Relaxed point defects in ZnS (R3m)

Each is one defect in a periodic cell, named by the atoms that it adds and removes. Nearby atoms may have rearranged, and its site needn't be the most stable one. Unless it was free, the lattice is the bulk crystal's, which may come from another functional.

N in place of one S atom (NS79Zn80, charge -1), relaxed in r2SCAN:
160
Lattice="-15.2283 0 0 -7.6141 -13.1881 0 -7.6141 4.396 15.6014" pbc="T T T"
S -20.941 -9.884 2.319
S -17.135 -9.895 2.319
S -13.323 -9.894 2.32
S -9.518 -9.885 2.32
S -19.038 -6.593 2.316
S -15.229 -6.593 2.319
S -11.42 -6.594 2.314
S -7.615 -6.57 2.265
S -17.138 -3.301 2.32
S -13.316 -3.301 2.322
S -9.495 -3.313 2.266
S -5.734 -3.311 2.265
S -15.229 -0.002 2.321
S -11.416 -0.008 2.321
S -7.616 -0.004 2.313
S -3.815 -0.008 2.321
Zn -22.844 -10.987 3.099
Zn -19.042 -10.995 3.1
Zn -15.23 -11.001 3.097
Zn -11.418 -10.997 3.1
Zn -20.965 -7.672 3.084
Zn -17.139 -7.691 3.095
Zn -13.319 -7.691 3.099
Zn -9.495 -7.671 3.082
Zn -19.069 -4.385 3.083
Zn -15.227 -4.392 3.1
Zn -11.388 -4.387 3.085
Zn -7.613 -4.399 3.104
Zn -17.137 -1.104 3.099
Zn -13.322 -1.104 3.102
Zn -9.512 -1.136 3.084
Zn -5.722 -1.134 3.083
S -22.841 -10.992 5.443
S -19.04 -10.993 5.446
S -15.227 -10.995 5.441
S -11.415 -10.995 5.446
S -20.942 -7.697 5.433
S -17.132 -7.693 5.438
S -13.32 -7.693 5.441
S -9.51 -7.697 5.431
S -19.034 -4.391 5.432
S -15.227 -4.39 5.447
S -11.419 -4.39 5.433
S -7.612 -4.397 5.446
S -17.13 -1.099 5.444
S -13.326 -1.098 5.446
S -9.522 -1.103 5.433
S -5.704 -1.104 5.432
Zn -24.741 -9.891 6.243
Zn -20.943 -9.891 6.244
Zn -17.132 -9.892 6.225
Zn -13.321 -9.893 6.225
Zn -22.84 -6.595 6.223
Zn -19.039 -6.591 6.214
Zn -15.226 -6.592 6.226
Zn -11.41 -6.591 6.213
Zn -20.936 -3.298 6.224
Zn -17.134 -3.293 6.244
Zn -13.321 -3.293 6.245
Zn -9.516 -3.298 6.225
Zn -19.033 -0.004 6.245
Zn -15.23 0.001 6.245
Zn -11.422 -0.004 6.245
Zn -7.611 -0.01 6.213
S -24.737 -9.897 8.581
S -20.952 -9.898 8.582
S -17.137 -9.894 8.564
S -13.323 -9.894 8.564
S -22.844 -6.596 8.567
S -19.037 -6.595 8.559
S -15.229 -6.59 8.564
S -11.422 -6.594 8.559
S -20.938 -3.298 8.568
S -17.133 -3.286 8.582
S -13.327 -3.285 8.583
S -9.52 -3.296 8.569
S -19.027 -0.007 8.583
S -15.231 -0.001 8.577
S -11.433 -0.005 8.583
S -7.616 0 8.559
Zn -24.749 -7.695 9.36
Zn -20.94 -7.695 9.36
Zn -17.134 -7.694 9.353
Zn -13.326 -7.693 9.354
Zn -22.844 -4.397 9.353
Zn -19.036 -4.398 9.36
Zn -15.231 -4.393 9.367
Zn -11.425 -4.397 9.361
Zn -20.942 -1.099 9.359
Zn -17.115 -1.092 9.417
Zn -13.346 -1.088 9.415
Zn -9.52 -1.098 9.361
Zn -19.034 2.195 9.364
Zn -15.231 2.175 9.416
Zn -11.428 2.196 9.367
Zn -7.617 2.197 9.355
S -24.741 -7.697 11.697
S -20.937 -7.699 11.696
S -17.131 -7.694 11.688
S -13.32 -7.694 11.69
S -22.84 -4.396 11.69
S -19.031 -4.396 11.696
S -15.227 -4.392 11.7
S -11.424 -4.393 11.697
S -20.933 -1.102 11.694
S -17.085 -1.075 11.742
S -13.369 -1.069 11.742
S -9.519 -1.099 11.696
S -15.229 2.142 11.742
S -19.03 2.193 11.696
S -11.424 2.196 11.7
S -7.611 2.194 11.691
Zn -26.642 -6.594 12.48
Zn -22.836 -6.594 12.477
Zn -19.034 -6.595 12.48
Zn -15.225 -6.591 12.473
Zn -24.743 -3.298 12.476
Zn -20.935 -3.3 12.479
Zn -17.133 -3.277 12.489
Zn -13.322 -3.269 12.487
Zn -22.837 -0.006 12.48
Zn -19.015 -0.015 12.486
Zn -11.436 -0.013 12.489
Zn -20.929 3.292 12.476
Zn -17.111 3.287 12.485
Zn -13.348 3.285 12.486
Zn -9.518 3.293 12.474
Zn -15.229 -0.003 12.863
S -26.659 -6.602 14.812
S -22.845 -6.596 14.806
S -19.028 -6.601 14.812
S -15.229 -6.588 14.804
S -24.75 -3.295 14.805
S -20.938 -3.296 14.808
S -17.089 -3.252 14.813
S -13.364 -3.248 14.812
S -22.84 0.012 14.812
S -18.974 0.012 14.811
N -15.226 0 14.817
S -11.478 0.017 14.812
S -17.117 3.235 14.81
S -13.35 3.238 14.811
S -20.938 3.294 14.806
S -9.526 3.297 14.804
Zn -15.223 -1.846 15.461
Zn -16.828 0.922 15.459
Zn -13.627 0.927 15.459
Zn -15.233 -8.789 15.583
Zn -24.754 -5.495 15.58
Zn -20.937 -5.497 15.58
Zn -17.119 -5.452 15.578
Zn -13.338 -5.449 15.577
Zn -22.845 -2.191 15.579
Zn -19.014 -2.187 15.566
Zn -11.439 -2.182 15.568
Zn -20.891 1.091 15.581
Zn -9.555 1.095 15.579
Zn -19.009 4.358 15.58
Zn -15.235 4.375 15.566
Zn -11.46 4.36 15.58

Sb in place of one S atom (S34SbZn35, charge +1, atomic moments summing to 1.2 μB), relaxed in r2SCAN:
70
Lattice="-7.6141 -6.594 0 1.9035 -9.8911 0 0 -2.198 15.6014" pbc="T T T"
Zn -3.793 -13.188 0.045
Zn -5.723 -9.881 0.012
Zn -1.881 -9.865 0.048
Zn -3.812 -6.585 0.018
Zn -0.018 -6.578 0.012
Zn -1.927 -3.286 0.034
Zn -7.61 -6.618 0.054
S -5.714 -9.889 2.335
S -3.811 -6.593 2.341
S -0.005 -6.586 2.338
S -5.715 -16.487 2.367
S -3.813 -13.187 2.363
S -1.901 -9.885 2.357
S -1.915 -3.293 2.35
Zn -5.72 -14.284 3.123
Zn -3.807 -10.985 3.115
Zn -0.004 -10.995 3.132
Zn -5.706 -7.699 3.119
Zn -1.904 -7.687 3.116
Zn -3.812 -4.402 3.122
Zn -0.003 -4.388 3.109
S -1.916 -7.695 5.448
S 0.002 -4.38 5.443
S -5.714 -14.284 5.467
S -3.803 -10.983 5.45
S -0.01 -10.995 5.46
S -5.702 -7.7 5.453
S -3.801 -4.4 5.454
Zn -5.714 -16.504 6.185
Zn -3.792 -13.175 6.193
Zn -5.707 -9.894 6.227
Zn -1.906 -9.885 6.228
Zn -3.814 -6.591 6.226
Zn -0.029 -6.572 6.18
Zn -1.905 -3.296 6.226
S -0.059 -6.559 8.536
S -5.715 -16.517 8.55
S -3.775 -13.172 8.556
S -5.706 -9.893 8.57
S -1.905 -9.887 8.571
S -3.826 -6.593 8.567
S -1.908 -3.286 8.565
Zn -5.733 -14.275 8.98
Zn -1.881 -14.301 9.346
Zn -0.014 -10.996 9.345
Zn -5.703 -7.705 9.348
Zn -1.933 -7.702 9.349
Zn -3.8 -10.979 9.352
Zn 0 -4.367 9.35
Sb -5.705 -14.292 11.73
S -1.776 -14.302 11.687
S -3.773 -11.028 11.701
S -0.008 -10.96 11.696
S -5.659 -7.781 11.692
S -2.004 -7.704 11.686
S 0 -4.341 11.691
Zn 0.047 -13.144 12.526
Zn -5.671 -9.965 12.522
Zn -1.905 -9.864 12.519
Zn -3.847 -6.582 12.52
Zn -0.222 -6.497 12.503
Zn -5.645 -16.803 12.608
Zn -3.513 -13.147 12.598
S 0.004 -13.177 14.842
S -5.708 -9.89 14.833
S -1.907 -9.884 14.832
S -3.815 -6.59 14.833
S -0.024 -6.578 14.828
S -5.706 -16.495 14.871
S -3.787 -13.183 14.874

Sb in place of one S atom (S34SbZn35, charge +3), loosely relaxed in r2SCAN:
70
Lattice="-7.6141 -6.594 0 1.9035 -9.8911 0 0 -2.198 15.6014" pbc="T T T"
Zn -0.035 -6.623 0.049
Zn -1.898 -3.305 0.043
Zn -3.764 -13.239 0.131
Zn -1.846 -9.901 0.098
Zn -7.593 -6.612 0.112
Zn -3.814 -6.618 0.05
S -5.728 -9.902 2.307
S -1.918 -3.319 2.344
S -5.723 -16.504 2.416
S -1.906 -9.901 2.389
S -3.821 -6.613 2.353
S -0.017 -6.596 2.37
S -3.815 -13.213 2.454
Zn -5.753 -14.312 3.099
Zn -3.828 -10.961 3.109
Zn -0.02 -11.029 3.12
Zn -5.705 -7.726 3.108
Zn -1.924 -7.705 3.111
Zn -3.778 -4.446 3.14
Zn -0.005 -4.388 3.102
S -0.059 -11.029 5.444
S -5.715 -7.722 5.436
S -1.974 -7.717 5.434
S -0.04 -4.358 5.428
S -3.84 -10.962 5.472
S -3.806 -4.445 5.497
S -5.79 -14.32 5.597
Zn -3.817 -13.185 5.723
Zn -5.743 -16.661 6.188
Zn -5.768 -9.895 6.219
Zn -1.907 -9.887 6.21
Zn -0.192 -6.503 6.157
Zn -3.855 -6.641 6.257
Zn -1.932 -3.293 6.257
Zn -5.782 -14.298 8.146
S -5.734 -16.53 8.546
S -1.871 -9.89 8.545
S -0.104 -6.542 8.502
S -5.773 -9.863 8.555
S -3.827 -6.613 8.592
S -1.939 -3.295 8.59
S -3.867 -13.222 8.967
Zn -0.012 -11.009 9.342
Zn -3.815 -10.787 9.263
Zn -5.725 -7.674 9.336
Zn -1.922 -7.72 9.325
Zn -1.826 -14.365 9.429
Zn -0.029 -4.377 9.353
Sb -5.171 -13.12 11.098
S -3.918 -10.964 11.643
S -1.623 -14.408 11.748
S 0.009 -10.948 11.691
S -1.905 -7.819 11.679
S -5.706 -7.618 11.69
S -0.007 -4.315 11.713
Zn -5.739 -9.794 12.535
Zn 0.067 -13.089 12.593
Zn -1.861 -9.965 12.59
Zn -3.759 -6.69 12.561
Zn -0.47 -6.346 12.635
Zn -5.702 -16.894 12.716
Zn -3.454 -13.715 12.817
S -5.714 -9.883 14.827
S 0.016 -6.63 14.814
S -5.697 -16.481 14.908
S 0.04 -13.183 14.882
S -1.916 -9.93 14.859
S -3.791 -6.627 14.862
S -3.755 -13.233 14.965
Zn -5.708 -12.076 15.589

Sb in place of one S atom (S34SbZn35, charge +2, atomic moments summing to 1.7 μB), relaxed in r2SCAN:
70
Lattice="-7.6141 -6.594 0 1.9035 -9.8911 0 0 -2.198 15.6014" pbc="T T T"
Zn -5.706 -9.863 0.045
Zn -3.803 -6.594 0.045
Zn -3.784 -13.201 0.052
Zn -1.868 -9.872 0.058
Zn -0.018 -6.608 0.053
Zn -1.934 -3.283 0.058
Zn 0.002 -0.03 0.059
S -5.713 -9.891 2.349
S -5.711 -16.49 2.362
S -3.807 -13.191 2.359
S -1.9 -9.89 2.357
S -3.81 -6.596 2.352
S -0.002 -6.592 2.359
S -1.908 -3.297 2.356
Zn -5.712 -14.289 3.122
Zn -3.804 -10.991 3.117
Zn -0.001 -10.996 3.129
Zn -5.705 -7.7 3.125
Zn -1.906 -7.691 3.123
Zn -3.808 -4.405 3.126
Zn 0 -4.394 3.122
S -3.802 -10.982 5.448
S -5.706 -14.287 5.464
S -0.013 -10.997 5.456
S -5.701 -7.699 5.456
S -1.912 -7.697 5.453
S -3.8 -4.405 5.455
S 0.004 -4.385 5.454
Zn -5.717 -16.506 6.162
Zn -3.786 -13.174 6.168
Zn -5.706 -9.892 6.215
Zn -1.905 -9.886 6.216
Zn -3.811 -6.595 6.219
Zn -0.02 -6.58 6.164
Zn -1.907 -3.298 6.212
S -5.712 -16.528 8.542
S -3.769 -13.167 8.55
S -0.045 -6.568 8.545
S -5.711 -9.895 8.565
S -1.898 -9.886 8.566
S -3.817 -6.596 8.57
S -1.903 -3.297 8.561
Zn -5.714 -14.288 8.901
Zn -1.879 -14.302 9.323
Zn -3.8 -10.968 9.319
Zn -0.016 -11.003 9.319
Zn -5.696 -7.711 9.323
Zn -1.927 -7.704 9.325
Zn 0.003 -4.374 9.326
Sb -5.699 -14.3 11.678
S -1.864 -14.305 11.682
S -3.786 -10.959 11.677
S -0.033 -11.001 11.679
S -5.689 -7.726 11.681
S -1.938 -7.702 11.684
S 0.016 -4.359 11.686
Zn 0.012 -13.182 12.52
Zn -5.681 -9.919 12.532
Zn -1.89 -9.865 12.532
Zn -3.838 -6.596 12.533
Zn -5.712 -16.871 12.632
Zn -3.472 -13 12.636
Zn -0.328 -6.402 12.641
S 0.006 -13.191 14.826
S -5.706 -9.884 14.832
S -1.9 -9.892 14.832
S -3.802 -6.6 14.834
S -5.707 -16.491 14.866
S -3.795 -13.189 14.869
S -0.001 -6.593 14.869

Sb in place of one S atom (S34SbZn35, atomic moments summing to 0.6 μB), loosely relaxed in r2SCAN:
70
Lattice="-7.6141 -6.594 0 1.9035 -9.8911 0 0 -2.198 15.6014" pbc="T T T"
Zn -5.686 -9.946 0.009
Zn -1.912 -9.86 0.001
Zn -3.858 -6.589 0.013
Zn -1.879 -3.246 0.001
Zn -3.595 -13.187 0.119
Zn -7.551 -6.804 0.143
Zn -0.161 -6.535 0.052
S -5.716 -9.893 2.341
S -1.916 -9.875 2.337
S -3.835 -6.587 2.346
S -1.91 -3.286 2.337
S -5.722 -16.513 2.431
S -3.786 -13.173 2.417
S -0.068 -6.557 2.392
Zn -5.748 -14.265 3.095
Zn -3.806 -10.965 3.152
Zn -0.04 -10.999 3.157
Zn -5.702 -7.712 3.167
Zn -1.939 -7.687 3.154
Zn -3.79 -4.406 3.157
Zn -0.011 -4.37 3.155
S -5.709 -14.288 5.442
S -3.808 -10.989 5.473
S -0.016 -10.99 5.477
S -5.711 -7.695 5.487
S -1.907 -7.697 5.478
S -3.801 -4.402 5.476
S -0.006 -4.382 5.479
Zn -5.722 -16.476 6.236
Zn -3.81 -13.191 6.229
Zn -5.712 -9.895 6.249
Zn 0.002 -6.588 6.224
Zn -1.919 -9.887 6.258
Zn -3.806 -6.594 6.25
Zn -1.911 -3.292 6.259
S -5.705 -16.484 8.565
S -3.789 -13.178 8.56
S -5.713 -9.906 8.568
S -1.924 -9.878 8.578
S -3.798 -6.584 8.571
S -0.016 -6.582 8.553
S -1.9 -3.306 8.578
Zn -5.711 -14.263 9.289
Zn -0.015 -10.993 9.305
Zn -5.689 -7.707 9.311
Zn -1.902 -14.285 9.362
Zn -3.809 -10.995 9.37
Zn -1.898 -7.687 9.361
Zn 0.005 -4.4 9.364
S -5.702 -14.238 11.605
S -0.034 -11.002 11.619
S -5.66 -7.715 11.627
S -1.899 -14.285 11.698
S -3.799 -11 11.701
S -1.882 -7.692 11.695
S -0.002 -4.394 11.7
Zn -5.703 -16.476 12.256
Zn -3.811 -13.199 12.469
Zn 0.004 -13.167 12.455
Zn -5.71 -9.887 12.453
Zn -1.898 -9.888 12.47
Zn -3.799 -6.593 12.457
Zn 0.015 -6.595 12.474
Sb -5.722 -16.488 14.761
S -3.787 -13.235 14.82
S 0.002 -13.14 14.807
S -5.691 -9.956 14.798
S -1.996 -9.887 14.807
S -3.718 -6.607 14.8
S -0.014 -6.546 14.815

Cu in place of one Zn atom (CuS35Zn34, charge +1, atomic moments summing to 1.6 μB), loosely relaxed in r2SCAN:
70
Lattice="-7.6141 -6.594 0 1.9035 -9.8911 0 0 -2.198 15.6014" pbc="T T T"
Zn -5.715 -9.884 0.004
Zn -1.909 -9.893 0.003
Zn -3.804 -6.59 0.007
Zn -0.015 -6.588 0
Zn -1.908 -3.299 0.002
S -5.71 -16.474 2.316
S -3.821 -13.192 2.319
S -5.714 -9.889 2.336
S -1.905 -9.892 2.334
S -3.809 -6.591 2.339
S -0.006 -6.592 2.331
S -1.908 -3.297 2.333
Zn -5.72 -14.284 3.125
Zn -3.806 -10.993 3.118
Zn 0.003 -10.991 3.113
Zn -5.711 -7.694 3.116
Zn -1.905 -7.695 3.122
Zn -3.815 -4.394 3.119
Zn -0.003 -4.396 3.124
S -5.709 -14.287 5.46
S -3.802 -10.993 5.458
S 0.003 -10.994 5.452
S -5.708 -7.694 5.453
S -1.902 -7.695 5.462
S -3.809 -4.392 5.457
S 0 -4.396 5.464
Zn -5.71 -16.484 6.23
Zn -3.81 -13.187 6.247
Zn -5.708 -9.888 6.236
Zn -1.897 -9.892 6.242
Zn -3.81 -6.59 6.234
Zn 0.001 -6.591 6.244
Zn -1.905 -3.293 6.246
S -5.707 -16.491 8.573
S -3.821 -13.199 8.594
S -5.71 -9.89 8.58
S -1.901 -9.9 8.591
S -3.808 -6.593 8.577
S 0.005 -6.602 8.592
S -1.901 -3.285 8.594
Zn -5.713 -14.313 9.381
Zn -1.901 -14.287 9.352
Zn -3.809 -10.998 9.358
Zn 0.015 -10.982 9.385
Zn -5.702 -7.698 9.363
Zn -1.908 -7.699 9.356
Zn 0.005 -4.403 9.355
S -5.717 -14.337 11.741
S -1.89 -14.274 11.692
S -3.809 -11.009 11.697
S 0.031 -10.963 11.742
S -5.706 -7.676 11.701
S -1.905 -7.703 11.695
S 0.016 -4.4 11.698
Cu -5.681 -16.506 12.468
Zn -3.803 -13.207 12.492
Zn 0.021 -13.189 12.494
Zn -5.698 -9.882 12.482
Zn -1.906 -9.898 12.49
Zn -3.795 -6.588 12.481
Zn -0.005 -6.605 12.49
S -5.744 -16.469 14.758
S -3.817 -13.192 14.816
S -0.001 -13.184 14.817
S -5.707 -9.88 14.81
S -1.909 -9.895 14.815
S -3.815 -6.594 14.81
S -0.003 -6.587 14.816
Zn -5.709 -18.673 15.585
Zn -3.82 -15.392 15.586

Cu in place of one Zn atom (CuS35Zn34, charge +3), loosely relaxed in r2SCAN:
70
Lattice="-7.6141 -6.594 0 1.9035 -9.8911 0 0 -2.198 15.6014" pbc="T T T"
Zn -5.685 -9.818 0.044
Zn -3.792 -6.521 0.039
Zn -2.025 -3.198 0.048
Zn -1.838 -9.728 0.085
Zn -0.01 -0.438 0.157
S -3.824 -13.169 2.295
S -3.813 -6.57 2.343
S 0.004 -6.569 2.3
S -5.714 -16.465 2.365
S -5.719 -9.853 2.353
S -1.895 -9.858 2.378
S -1.934 -3.259 2.358
Zn -5.718 -14.237 3.108
Zn -3.815 -10.969 3.102
Zn -1.902 -7.659 3.118
Zn -3.829 -4.38 3.115
Zn -0.014 -4.368 3.103
Zn -0.018 -10.973 3.166
Zn -5.689 -7.675 3.157
S -3.799 -10.997 5.431
S -1.894 -7.696 5.444
S -3.806 -4.406 5.443
S 0.002 -4.4 5.433
S -5.702 -14.3 5.458
S -0.005 -11.006 5.478
S -5.696 -7.708 5.473
Zn -5.705 -16.528 6.213
Zn -3.776 -13.178 6.204
Zn -5.7 -9.92 6.216
Zn -1.905 -9.891 6.222
Zn -3.789 -6.601 6.221
Zn -0.009 -6.585 6.199
Zn -1.899 -3.321 6.228
S -5.716 -16.576 8.573
S -3.779 -13.216 8.566
S -5.714 -9.937 8.551
S -1.934 -9.919 8.555
S -3.795 -6.622 8.552
S -0.032 -6.612 8.564
S -1.91 -3.346 8.563
Zn -5.716 -14.339 8.769
Zn -0.063 -11.039 9.324
Zn -5.662 -7.749 9.323
Zn 0.007 -4.409 9.35
Zn -1.894 -14.341 9.358
Zn -3.827 -11.017 9.355
Zn -1.919 -7.745 9.356
S -0.072 -11.061 11.642
S -5.619 -7.795 11.634
S -1.904 -14.343 11.693
S -3.831 -11.111 11.688
S -1.872 -7.758 11.689
S 0.035 -4.494 11.687
Cu -5.681 -16.894 12.155
Zn 0.041 -13.249 12.445
Zn -5.692 -9.974 12.476
Zn -1.937 -9.957 12.48
Zn -3.762 -6.655 12.483
S -5.725 -14.675 12.587
Zn -3.696 -13.229 12.624
Zn -0.102 -6.62 12.638
S -5.719 -15.845 14.368
S -0.046 -13.107 14.784
S -5.68 -9.829 14.802
S -1.893 -9.794 14.802
S -3.849 -6.55 14.799
S -3.726 -13.021 14.907
S -0.071 -6.4 14.917
Zn -3.736 -15.214 15.593
Zn -0.087 -8.595 15.596

Cu in place of one Zn atom (CuS35Zn34, charge +2, atomic moments summing to 0.8 μB), loosely relaxed in r2SCAN:
70
Lattice="-7.6141 -6.594 0 1.9035 -9.8911 0 0 -2.198 15.6014" pbc="T T T"
Zn -3.744 -13.012 0
Zn -5.682 -9.813 0.049
Zn -3.793 -6.514 0.044
Zn -0.081 -6.39 0.005
Zn -1.832 -9.715 0.09
Zn -2.025 -3.193 0.055
Zn -0.01 -0.438 0.164
S -3.821 -13.172 2.3
S -3.808 -6.572 2.345
S 0.009 -6.571 2.305
S -5.708 -16.466 2.367
S -5.717 -9.852 2.355
S -1.891 -9.859 2.38
S -1.929 -3.26 2.361
Zn -5.712 -14.24 3.115
Zn -3.811 -10.972 3.106
Zn -1.898 -7.662 3.123
Zn -3.822 -4.384 3.12
Zn -0.008 -4.371 3.11
Zn -0.012 -10.975 3.17
Zn -5.682 -7.676 3.162
S -3.802 -10.997 5.434
S -1.901 -7.699 5.446
S -3.806 -4.409 5.445
S 0.002 -4.397 5.44
S -5.707 -14.3 5.463
S -0.011 -11.006 5.482
S -5.697 -7.709 5.477
Zn -5.712 -16.528 6.203
Zn -3.781 -13.178 6.192
Zn -5.705 -9.916 6.217
Zn -1.916 -9.889 6.22
Zn -3.798 -6.598 6.217
Zn -0.023 -6.581 6.188
Zn -1.907 -3.319 6.224
S -5.713 -16.581 8.571
S -3.776 -13.216 8.562
S -5.714 -9.936 8.558
S -1.935 -9.923 8.56
S -3.787 -6.622 8.555
S -0.026 -6.615 8.561
S -1.905 -3.346 8.565
Zn -5.709 -14.347 8.735
Zn -1.888 -14.342 9.344
Zn -3.826 -11.022 9.347
Zn -0.061 -11.044 9.309
Zn -5.65 -7.747 9.308
Zn -1.911 -7.748 9.345
Zn 0.011 -4.417 9.344
S -0.088 -11.06 11.639
S -5.609 -7.787 11.632
S -1.905 -14.342 11.69
S -3.843 -11.115 11.69
S -1.873 -7.759 11.689
S 0.031 -4.5 11.692
Cu -5.693 -16.902 12.121
Zn 0.031 -13.251 12.44
Zn -5.704 -9.965 12.472
Zn -1.957 -9.952 12.481
Zn -3.762 -6.644 12.482
S -5.719 -14.695 12.602
Zn -3.691 -13.229 12.635
Zn -0.107 -6.624 12.641
S -5.721 -15.86 14.387
S -0.041 -13.102 14.779
S -5.681 -9.822 14.8
S -1.89 -9.783 14.8
S -3.847 -6.541 14.802
S -3.72 -13.016 14.912
S -0.068 -6.394 14.918

C in place of one S atom (CS34Zn35, atomic moments summing to 1.3 μB), loosely relaxed in r2SCAN:
70
Lattice="-7.6141 -6.594 0 1.9035 -9.8911 0 0 -2.198 15.6014" pbc="T T T"
Zn -3.783 -13.191 0.019
S -5.707 -16.479 2.322
S -5.715 -9.892 2.326
S -1.906 -9.899 2.333
S -3.81 -6.592 2.335
S -0.006 -6.591 2.316
S -1.888 -3.303 2.303
S -3.799 -13.189 2.351
Zn -5.715 -14.285 3.11
Zn -3.809 -10.992 3.132
Zn 0.012 -10.997 3.109
Zn -5.714 -7.696 3.122
Zn -1.904 -7.697 3.113
Zn -3.793 -4.394 3.126
Zn 0.002 -4.401 3.123
S -5.721 -14.281 5.452
S -3.816 -11.002 5.477
S 0.005 -10.982 5.461
S -5.731 -7.676 5.472
S -1.907 -7.694 5.457
S -3.826 -4.377 5.473
S -0.005 -4.39 5.465
Zn -1.913 -9.894 6.246
Zn -3.813 -6.585 6.234
Zn -0.005 -6.589 6.247
Zn -5.727 -16.452 6.291
Zn -3.845 -13.196 6.299
Zn -5.714 -9.875 6.253
Zn -1.915 -3.287 6.251
S -5.727 -9.866 8.589
S -1.93 -9.906 8.585
S -3.83 -6.572 8.573
S -0.04 -6.578 8.589
S -1.936 -3.262 8.589
S -5.729 -16.405 8.653
S -3.893 -13.212 8.663
Zn -1.943 -7.704 9.347
Zn -1.929 -14.27 9.384
Zn -3.832 -10.998 9.394
Zn -0.001 -10.964 9.396
Zn -5.727 -7.67 9.38
Zn -0.027 -4.372 9.351
Zn -5.84 -14.224 9.648
C -5.683 -14.294 11.716
S -1.891 -14.275 11.72
S -3.844 -11.107 11.728
S 0.093 -10.913 11.73
S -1.865 -7.755 11.68
S -5.675 -7.665 11.715
S 0.02 -4.426 11.684
Zn 0.193 -6.723 12.243
Zn -5.576 -16.216 12.448
Zn -3.978 -13.439 12.456
Zn 0.039 -13.155 12.475
Zn -1.913 -9.966 12.473
Zn -5.701 -9.893 12.473
Zn -3.734 -6.598 12.472
S 0.051 -6.631 14.682
S -5.676 -16.471 14.79
S -3.806 -13.215 14.798
S 0.02 -13.191 14.805
S -5.701 -9.903 14.812
S -1.893 -9.909 14.814
S -3.778 -6.6 14.811
Zn -1.848 -5.519 15.544
Zn -5.714 -12.118 15.581
Zn -1.901 -12.108 15.587
Zn -7.595 -8.785 15.578
Zn -3.8 -8.798 15.592
Zn 0.019 -8.79 15.572

C in place of one S atom (CS34Zn35, charge +2), relaxed in r2SCAN:
70
Lattice="-7.6141 -6.594 0 1.9035 -9.8911 0 0 -2.198 15.6014" pbc="T T T"
Zn 1.872 -9.919 0.111
Zn -3.84 -6.605 0.063
Zn -0.056 -6.639 0.056
Zn -1.933 -3.302 0.071
S -3.841 -13.198 2.335
S -5.728 -9.92 2.305
S -1.974 -9.931 2.281
S -5.752 -16.51 2.405
S -3.852 -6.605 2.376
S -0.041 -6.619 2.367
S -1.943 -3.319 2.378
Zn -5.739 -14.299 3.117
Zn -3.845 -11.017 3.135
Zn -0.072 -11.002 3.104
Zn -5.74 -7.74 3.121
Zn -1.952 -7.742 3.091
Zn -3.855 -4.411 3.146
Zn -0.015 -4.41 3.103
S -0.062 -11.007 5.444
S -1.968 -7.719 5.436
S -0.024 -4.407 5.445
S -5.774 -14.313 5.483
S -3.841 -11.026 5.499
S -5.749 -7.721 5.466
S -3.853 -4.403 5.514
Zn -3.885 -13.227 6.136
Zn -5.768 -16.529 6.178
Zn -5.747 -9.909 6.226
Zn -1.94 -9.894 6.211
Zn -3.857 -6.618 6.22
Zn -0.086 -6.601 6.163
Zn -1.921 -3.3 6.198
S -5.77 -16.521 8.541
S -0.136 -6.558 8.527
S -1.826 -3.28 8.549
S -5.683 -9.883 8.58
S -1.874 -9.87 8.562
S -3.873 -6.578 8.577
S -3.654 -13.174 8.936
Zn -6.101 -14.433 9.335
Zn -1.991 -7.686 9.337
Zn -0.019 -11.021 9.362
Zn -5.765 -7.672 9.352
Zn 0.054 -4.39 9.355
Zn -3.757 -10.693 9.507
Zn -3.498 -4.492 9.485
C -4.597 -13.655 10.279
S 0.003 -10.962 11.702
S -5.678 -7.662 11.699
S -1.879 -7.711 11.688
S 0.1 -4.36 11.698
S -1.71 -14.343 11.764
S -3.737 -10.882 11.772
Zn -3.737 -13.211 12.107
Zn 0.089 -13.15 12.551
Zn -5.637 -9.869 12.581
Zn -1.849 -9.853 12.604
Zn -3.783 -6.617 12.57
Zn -5.69 -16.972 12.714
Zn -0.439 -6.304 12.697
S -3.882 -13.256 14.553
S -5.73 -16.497 14.891
S -0.005 -13.199 14.854
S -5.742 -9.89 14.871
S -1.936 -9.922 14.88
S -3.815 -6.617 14.865
S -0.013 -6.624 14.868
Zn -2.011 -12.176 15.528
Zn -3.804 -15.348 15.593
Zn -5.667 -12.118 15.568
